Relaxed structures from a DFT study of Al substituting for Co at the Σ3 (112)[1-10] symmetric tilt grain boundary in fluorite CoSi2

They can include metastable forms and reference structures, such as a clean host or a free molecule. Learned potentials proposed many of the starting structures, and made any amorphous part.

A bicrystal and its third vector (1 Al, 65 Co and 132 Si atoms), relaxed in r2SCAN:
198
Lattice="11.276 0 0 0 9.2068 0.0089 0 0.0234 24.1971" pbc="T T T"
Si 2.816 0.924 0.005
Si 6.575 0.918 0.002
Si 10.334 0.918 0.002
Si 0.938 2.68 0.97
Si 4.695 2.68 0.97
Si 8.454 2.673 0.972
Co 8.455 4.947 1.145
Co 0.937 4.956 1.141
Co 4.696 4.956 1.141
Si 0.94 7.268 1.176
Si 4.693 7.268 1.176
Si 8.454 7.261 1.174
Co 2.817 1.866 2.005
Co 6.572 1.861 2.003
Co 10.337 1.861 2.003
Si 2.816 8.735 2.095
Si 6.575 8.73 2.093
Si 10.334 8.73 2.093
Si 2.817 4.191 2.21
Si 6.573 4.187 2.208
Si 10.336 4.187 2.208
Si 0.94 1.144 3.197
Si 4.693 1.144 3.197
Si 8.454 1.141 3.189
Co 0.938 8.065 3.249
Co 4.695 8.065 3.249
Co 8.454 8.062 3.246
Si 0.939 5.729 3.266
Si 4.694 5.729 3.266
Si 8.454 5.726 3.268
Si 2.816 2.64 4.256
Si 6.572 2.635 4.254
Si 10.337 2.635 4.254
Co 2.816 4.957 4.349
Co 6.572 4.952 4.346
Co 10.337 4.952 4.346
Si 6.575 7.265 4.346
Si 10.334 7.265 4.346
Si 2.816 7.267 4.351
Co 8.454 1.893 5.345
Co 0.942 1.897 5.356
Co 4.691 1.897 5.356
Si 0.939 4.196 5.428
Si 4.694 4.196 5.428
Si 8.454 4.192 5.408
Si 0.938 8.796 5.419
Si 4.695 8.796 5.419
Si 8.454 8.792 5.416
Si 6.573 1.124 6.437
Si 10.336 1.124 6.437
Si 2.816 1.13 6.462
Si 2.816 5.727 6.514
Si 6.564 5.725 6.509
Si 10.344 5.725 6.509
Co 2.816 8.033 6.521
Co 6.574 8.027 6.518
Co 10.334 8.027 6.518
Si 0.947 2.648 7.544
Si 4.686 2.648 7.544
Si 8.454 2.662 7.519
Co 0.945 4.957 7.616
Co 4.688 4.957 7.616
Co 8.454 4.973 7.58
Si 0.938 7.255 7.594
Si 4.694 7.255 7.594
Si 8.454 7.27 7.606
Co 6.571 1.88 8.608
Co 10.337 1.88 8.608
Si 6.584 4.176 8.65
Si 10.324 4.176 8.65
Co 2.816 1.876 8.658
Si 2.816 4.172 8.682
Si 2.816 8.78 8.666
Si 6.57 8.783 8.657
Si 10.338 8.783 8.657
Si 8.454 1.124 9.623
Si 0.928 1.098 9.699
Si 4.705 1.098 9.699
Si 8.454 5.685 9.722
Si 0.921 5.646 9.771
Si 4.711 5.646 9.771
Co 0.926 8.008 9.82
Co 4.706 8.008 9.82
Co 8.454 8.072 9.857
Si 2.816 7.182 10.687
Si 6.583 7.167 10.709
Si 10.326 7.167 10.709
Si 2.816 2.503 10.82
Si 6.607 2.495 10.772
Si 10.301 2.495 10.771
Co 2.816 4.883 10.938
Co 6.638 4.876 10.854
Co 10.27 4.876 10.854
Si 0.831 3.96 11.779
Si 4.801 3.96 11.779
Co 8.454 1.484 11.928
Co 0.904 1.611 11.989
Co 4.728 1.611 11.989
Si 8.454 3.87 11.985
Si 0.913 8.439 12.044
Si 4.719 8.439 12.044
Si 8.454 8.33 12.097
Si 2.816 6.844 13.037
Si 6.594 6.604 13.065
Si 10.314 6.604 13.065
Al 2.816 4.331 13.19
Co 6.563 4.321 13.247
Co 10.345 4.321 13.247
Si 2.816 1.828 13.252
Si 6.622 2.008 13.277
Si 10.286 2.008 13.277
Co 0.928 7.435 14.088
Co 4.704 7.435 14.088
Co 8.454 7.394 14.116
Si 0.903 0.543 14.211
Si 4.729 0.543 14.211
Si 8.454 0.521 14.19
Si 8.454 5.07 14.31
Si 0.792 5.159 14.376
Si 4.84 5.159 14.376
Si 2.816 8.125 15.326
Si 6.587 8.127 15.312
Si 10.322 8.127 15.312
Co 2.816 1.19 15.374
Co 6.588 1.21 15.358
Co 10.32 1.21 15.358
Si 6.592 3.534 15.383
Si 10.316 3.534 15.383
Si 2.816 3.464 15.512
Co 0.943 4.312 16.45
Co 4.689 4.311 16.45
Si 0.933 6.647 16.384
Si 4.699 6.647 16.384
Si 8.454 6.626 16.373
Si 0.915 1.981 16.485
Si 4.718 1.981 16.485
Si 8.454 2.002 16.479
Co 8.454 4.315 16.461
Si 2.816 0.472 17.548
Si 6.58 0.472 17.539
Si 10.328 0.472 17.539
Si 6.577 5.068 17.545
Si 10.332 5.068 17.545
Co 2.816 7.369 17.469
Co 6.575 7.374 17.469
Co 10.333 7.374 17.469
Si 2.816 5.074 17.567
Co 0.934 1.232 18.648
Co 4.699 1.232 18.648
Co 8.454 1.239 18.648
Si 0.938 3.538 18.624
Si 4.695 3.538 18.624
Si 8.454 3.54 18.627
Si 0.937 8.14 18.571
Si 4.696 8.14 18.571
Si 8.454 8.138 18.566
Si 6.577 6.598 19.648
Si 10.332 6.598 19.648
Si 2.816 1.997 19.738
Si 6.575 2 19.737
Si 10.334 2 19.737
Co 2.816 4.289 19.73
Co 6.571 4.292 19.722
Co 10.337 4.292 19.722
Si 2.816 6.597 19.654
Co 0.936 7.37 20.737
Co 4.697 7.37 20.737
Co 8.454 7.372 20.735
Si 0.936 0.475 20.787
Si 4.697 0.475 20.787
Si 8.454 0.475 20.785
Si 0.938 5.078 20.792
Si 4.694 5.078 20.792
Si 8.454 5.08 20.785
Si 2.816 8.142 21.762
Si 6.575 8.144 21.766
Si 10.334 8.144 21.766
Si 2.816 3.619 21.89
Si 6.575 3.621 21.887
Si 10.334 3.621 21.887
Co 2.816 1.213 21.976
Co 6.576 1.218 21.972
Co 10.333 1.218 21.972
Si 0.937 2.101 22.824
Si 4.695 2.101 22.824
Si 8.454 2.102 22.825
Si 0.936 6.76 22.915
Si 4.697 6.76 22.915
Si 8.454 6.761 22.91
Co 0.937 4.387 23.007
Co 4.696 4.387 23.007
Co 8.454 4.388 23.002
Si 2.816 5.373 24.048
Si 6.578 5.367 24.046
Si 10.331 5.367 24.046
Co 2.816 7.761 24.052
Co 6.574 7.753 24.055
Co 10.334 7.753 24.055

A bicrystal and its third vector (66 Co and 132 Si atoms), relaxed in r2SCAN:
198
Lattice="11.276 0 0 0 9.2068 0 0 0 24.1398" pbc="T T T"
Si 2.819 0.889 0
Si 6.578 0.889 0
Si 10.336 0.889 0
Si 0.94 2.67 0.968
Si 4.698 2.67 0.968
Si 8.457 2.67 0.968
Co 0.94 4.946 1.145
Co 4.698 4.946 1.145
Co 8.457 4.946 1.145
Si 0.94 7.26 1.174
Si 4.698 7.26 1.174
Si 8.457 7.26 1.174
Co 2.819 1.858 2
Co 6.578 1.858 2
Co 10.336 1.858 2
Si 2.819 8.726 2.092
Si 6.578 8.726 2.092
Si 10.336 8.726 2.092
Si 2.819 4.184 2.209
Si 6.578 4.184 2.209
Si 10.336 4.184 2.209
Si 0.94 1.138 3.191
Si 4.698 1.138 3.191
Si 8.457 1.138 3.191
Co 0.94 8.059 3.247
Co 4.698 8.059 3.247
Co 8.457 8.059 3.247
Si 0.94 5.723 3.269
Si 4.698 5.723 3.269
Si 8.457 5.723 3.269
Si 2.819 2.632 4.252
Si 6.578 2.632 4.252
Si 10.336 2.632 4.252
Co 2.819 4.948 4.348
Co 6.578 4.948 4.348
Co 10.336 4.948 4.348
Si 2.819 7.26 4.347
Si 6.578 7.26 4.347
Si 10.336 7.26 4.347
Co 0.94 1.889 5.349
Co 4.698 1.889 5.349
Co 8.457 1.889 5.349
Si 0.94 4.19 5.42
Si 4.698 4.19 5.42
Si 8.457 4.19 5.42
Si 0.94 8.789 5.417
Si 4.698 8.789 5.417
Si 8.457 8.789 5.417
Si 2.819 1.122 6.44
Si 6.578 1.122 6.44
Si 10.336 1.122 6.44
Si 2.819 5.724 6.511
Si 6.578 5.724 6.511
Si 10.336 5.724 6.511
Co 2.819 8.025 6.518
Co 6.578 8.025 6.518
Co 10.336 8.025 6.518
Si 0.94 2.658 7.527
Si 4.698 2.658 7.527
Si 8.457 2.658 7.527
Co 0.94 4.964 7.602
Co 4.698 4.964 7.602
Co 8.457 4.964 7.602
Si 0.94 7.256 7.607
Si 4.698 7.256 7.607
Si 8.457 7.256 7.607
Co 2.819 1.882 8.612
Co 6.578 1.882 8.612
Co 10.336 1.882 8.612
Si 2.819 4.174 8.662
Si 6.578 4.174 8.662
Si 10.336 4.174 8.662
Si 2.819 8.781 8.657
Si 6.578 8.781 8.657
Si 10.336 8.781 8.657
Si 0.94 1.111 9.639
Si 4.698 1.111 9.639
Si 8.457 1.111 9.639
Si 0.94 5.636 9.763
Si 4.698 5.636 9.763
Si 8.457 5.636 9.763
Co 0.94 8.037 9.841
Co 4.698 8.037 9.841
Co 8.457 8.037 9.841
Si 2.819 7.155 10.695
Si 6.578 7.155 10.695
Si 10.336 7.155 10.695
Si 2.819 2.496 10.786
Si 6.578 2.496 10.786
Si 10.336 2.496 10.786
Co 2.819 4.868 10.877
Co 6.578 4.868 10.877
Co 10.336 4.868 10.877
Co 0.94 1.504 11.929
Co 4.698 1.504 11.929
Co 8.457 1.504 11.929
Si 0.94 3.889 11.917
Si 4.698 3.889 11.917
Si 8.457 3.889 11.917
Si 0.94 8.318 12.069
Si 4.698 8.318 12.069
Si 8.457 8.318 12.069
Si 2.819 6.537 13.038
Si 6.578 6.537 13.038
Si 10.336 6.537 13.038
Si 2.819 1.947 13.244
Si 6.578 1.947 13.244
Si 10.336 1.947 13.244
Co 2.819 4.26 13.215
Co 6.578 4.26 13.215
Co 10.336 4.26 13.215
Co 0.94 7.349 14.07
Co 4.698 7.349 14.07
Co 8.457 7.349 14.07
Si 0.94 0.48 14.162
Si 4.698 0.48 14.162
Si 8.457 0.48 14.162
Si 0.94 5.023 14.279
Si 4.698 5.023 14.279
Si 8.457 5.023 14.279
Co 2.819 1.148 15.316
Co 6.578 1.148 15.316
Co 10.336 1.148 15.316
Si 2.819 3.484 15.339
Si 6.578 3.484 15.339
Si 10.336 3.484 15.339
Si 2.819 8.068 15.261
Si 6.578 8.068 15.261
Si 10.336 8.068 15.261
Si 0.94 6.575 16.322
Si 4.698 6.575 16.322
Si 8.457 6.575 16.322
Si 0.94 1.946 16.417
Si 4.698 1.946 16.417
Si 8.457 1.946 16.417
Co 0.94 4.258 16.417
Co 4.698 4.258 16.417
Co 8.457 4.258 16.417
Co 2.819 7.318 17.418
Co 6.578 7.318 17.418
Co 10.336 7.318 17.418
Si 2.819 0.418 17.487
Si 6.578 0.418 17.487
Si 10.336 0.418 17.487
Si 2.819 5.017 17.49
Si 6.578 5.017 17.49
Si 10.336 5.017 17.49
Si 0.94 8.085 18.51
Si 4.698 8.085 18.51
Si 8.457 8.085 18.51
Co 0.94 1.182 18.588
Co 4.698 1.182 18.588
Co 8.457 1.182 18.588
Si 0.94 3.483 18.581
Si 4.698 3.483 18.581
Si 8.457 3.483 18.581
Si 2.819 6.549 19.597
Si 6.578 6.549 19.597
Si 10.336 6.549 19.597
Si 2.819 1.95 19.677
Si 6.578 1.95 19.677
Si 10.336 1.95 19.677
Co 2.819 4.243 19.672
Co 6.578 4.243 19.672
Co 10.336 4.243 19.672
Si 0.94 0.425 20.727
Si 4.698 0.425 20.727
Si 8.457 0.425 20.727
Si 0.94 5.033 20.732
Si 4.698 5.033 20.732
Si 8.457 5.033 20.732
Co 0.94 7.325 20.682
Co 4.698 7.325 20.682
Co 8.457 7.325 20.682
Si 2.819 8.095 21.709
Si 6.578 8.095 21.709
Si 10.336 8.095 21.709
Si 2.819 3.571 21.833
Si 6.578 3.571 21.833
Si 10.336 3.571 21.833
Co 2.819 1.17 21.911
Co 6.578 1.17 21.911
Co 10.336 1.17 21.911
Si 0.94 2.052 22.765
Si 4.698 2.052 22.765
Si 8.457 2.052 22.765
Co 0.94 4.339 22.947
Co 4.698 4.339 22.947
Co 8.457 4.339 22.947
Si 0.94 6.711 22.855
Si 4.698 6.711 22.855
Si 8.457 6.711 22.855
Si 2.819 5.318 23.987
Si 6.578 5.318 23.987
Si 10.336 5.318 23.987
Co 2.819 7.703 23.999
Co 6.578 7.703 23.999
Co 10.336 7.703 23.999

A bicrystal and its third vector (22 Co and 44 Si atoms), relaxed in r2SCAN:
66
Lattice="3.7587 0 0 0 9.2068 0 0 0 24.1398" pbc="T T T"
Si 2.819 0.889 0
Si 0.94 2.67 0.968
Co 0.94 4.946 1.145
Si 0.94 7.26 1.174
Co 2.819 1.858 2
Si 2.819 8.726 2.092
Si 2.819 4.184 2.209
Si 0.94 1.138 3.192
Co 0.94 8.059 3.247
Si 0.94 5.723 3.269
Si 2.819 2.632 4.252
Co 2.819 4.948 4.348
Si 2.819 7.26 4.347
Co 0.94 1.889 5.349
Si 0.94 4.19 5.42
Si 0.94 8.789 5.417
Si 2.819 1.122 6.44
Si 2.819 5.724 6.511
Co 2.819 8.025 6.518
Si 0.94 2.658 7.527
Co 0.94 4.964 7.602
Si 0.94 7.256 7.607
Co 2.819 1.882 8.612
Si 2.819 4.174 8.662
Si 2.819 8.781 8.657
Si 0.94 1.111 9.64
Si 0.94 5.636 9.763
Co 0.94 8.037 9.841
Si 2.819 7.155 10.695
Si 2.819 2.496 10.786
Co 2.819 4.868 10.877
Co 0.94 1.504 11.929
Si 0.94 3.889 11.917
Si 0.94 8.318 12.069
Si 2.819 6.537 13.038
Si 2.819 1.947 13.244
Co 2.819 4.26 13.215
Co 0.94 7.349 14.07
Si 0.94 0.48 14.162
Si 0.94 5.023 14.279
Co 2.819 1.148 15.317
Si 2.819 3.484 15.339
Si 2.819 8.068 15.261
Si 0.94 6.575 16.322
Si 0.94 1.946 16.417
Co 0.94 4.258 16.418
Co 2.819 7.318 17.418
Si 2.819 0.418 17.487
Si 2.819 5.017 17.49
Si 0.94 8.085 18.51
Co 0.94 1.182 18.588
Si 0.94 3.483 18.581
Si 2.819 6.549 19.597
Si 2.819 1.95 19.677
Co 2.819 4.243 19.672
Si 0.94 0.425 20.727
Si 0.94 5.033 20.732
Co 0.94 7.325 20.682
Si 2.819 8.095 21.709
Si 2.819 3.571 21.833
Co 2.819 1.17 21.911
Si 0.94 2.052 22.765
Co 0.94 4.339 22.947
Si 0.94 6.711 22.856
Si 2.819 5.318 23.987
Co 2.819 7.703 23.999
